Relaxed structures: Im-3m Cr(100) on Fm-3m Au(100)

1 cell of Cr(100) on 1 of Au(100), with [001] along [011]; the film is strained by −1.5% and −1.5% in the plane and +1.6% along its normal. The learned potential PET-MAD placed the film on the substrate, for up to three pairs of terminations. DFT then relaxed up to 6 Å on each side of the interface, with the rest of the substrate held and the rest of the film rigid, and the same atoms of each slab alone.

The interface (Au6Cr8), relaxed in r2SCAN+rVV10:
14
Lattice="2.9074 0 0 0 2.9074 0 0 0 35.84" pbc="T T F"
Au 1.456 1.448 6.634
Au 0.001 2.9 8.671
Au 1.46 1.457 10.739
Au 0.013 0.009 12.785
Au 1.473 1.466 14.832
Au 0.023 0.013 16.898
Cr 1.478 1.466 18.765
Cr 0.025 0.013 20.217
Cr 1.479 1.466 21.706
Cr 0.025 0.013 23.186
Cr 1.479 1.466 24.663
Cr 0.025 0.013 26.163
Cr 1.479 1.466 27.662
Cr 0.025 0.013 29.161

The slab of Fm-3m Au(100) alone (Au6), relaxed in r2SCAN+rVV10:
6
Lattice="2.9074 0 0 0 2.9074 0 0 0 24" pbc="T T F"
Au 1.456 1.448 6.865
Au 0.001 2.9 8.902
Au 1.46 1.457 10.97
Au 0.009 0.007 13.02
Au 1.465 1.462 15.05
Au 0.014 0.007 17.046

The strained slab of Im-3m Cr(100) alone (Cr8), relaxed in r2SCAN+rVV10:
8
Lattice="2.9074 0 0 0 2.9074 0 0 0 24" pbc="T T F"
Cr 1.479 1.467 6.802
Cr 0.025 0.013 8.271
Cr 1.479 1.467 9.777
Cr 0.025 0.013 11.264
Cr 1.479 1.467 12.75
Cr 0.025 0.013 14.249
Cr 1.479 1.467 15.748
Cr 0.025 0.013 17.247
